Relaxed structures: SrAl2Ge2O8

In SrAl2Ge2O8, a fraction x of the Al atoms was replaced by Ga. Every composition used one cell of 13 atoms with 2 of these sites, and the atoms and the lattice relaxed.

SrAlGaGe2O8 (P3), relaxed in PBEsol:
{"group": "P3", "cell": {"a": 5.342, "c": 7.829}, "sites": [["Al", "1c", "2/3", "1/3", 0.7177], ["Ga", "1b", "1/3", "2/3", 0.2804], ["Ge", "1b", "1/3", "2/3", 0.724], ["Ge", "1c", "2/3", "1/3", 0.2805], ["O", "1b", "1/3", "2/3", 0.5069], ["O", "1c", "2/3", "1/3", 0.4988], ["O", "3d", 0.3819, 0.0099, 0.1927], ["O", "3d", 0.3934, 0.3924, 0.8061], ["Sr", "1a", 0, 0, 0.9956]]}

SrGa2Ge2O8 (P-3), relaxed in PBEsol:
{"group": "P-3", "cell": {"a": 5.371, "c": 7.895}, "sites": [["Ga", "2d", "1/3", "2/3", 0.2826], ["Ge", "2d", "1/3", "2/3", 0.7239], ["O", "2d", "1/3", "2/3", 0.508], ["O", "6g", 0.0079, 0.6227, 0.8085], ["Sr", "1a", 0, 0, 0]]}
